Relaxed structures from a DFT study of the gas-phase oxidative addition Pt(CH3)2(cod) + SiH4 → PtH(SiH3)(CH3)2(cod); cod: 1,5-cyclooctadiene

They can include metastable forms and fragments. Learned potentials proposed many of the starting structures.

A free molecule (10 C, 22 H, 1 Pt and 1 Si atoms, singlet), relaxed in ωB97X-D3(BJ):
34
pbc="F F F"
Pt -0.003 0.881 -0.061
C 0.994 2.443 0.881
H 1.923 2.025 1.3
H 0.398 2.882 1.693
H 1.286 3.252 0.194
C 1.737 0.829 -1.34
H 2.242 1.806 -1.303
H 2.476 0.07 -1.036
H 1.485 0.639 -2.396
C 1.119 -0.972 1.087
H 2.115 -0.534 1.192
C 0.135 -0.512 1.918
H 0.407 0.249 2.656
C -1.247 -1.112 2.07
H -1.192 -1.98 2.754
H -1.876 -0.362 2.57
C -1.927 -1.536 0.754
H -1.666 -2.576 0.505
H -3.016 -1.535 0.915
C -1.628 -0.663 -0.459
H -2.462 -0.069 -0.839
C -0.577 -0.893 -1.338
H -0.674 -0.476 -2.345
C 0.457 -1.99 -1.2
H 0.033 -2.933 -1.59
H 1.294 -1.737 -1.865
C 0.997 -2.219 0.227
H 1.992 -2.683 0.15
H 0.371 -2.95 0.759
H -1.269 1.337 0.835
Si -0.822 2.543 -1.413
H 0.223 3.125 -2.3
H -1.883 1.973 -2.301
H -1.439 3.677 -0.674
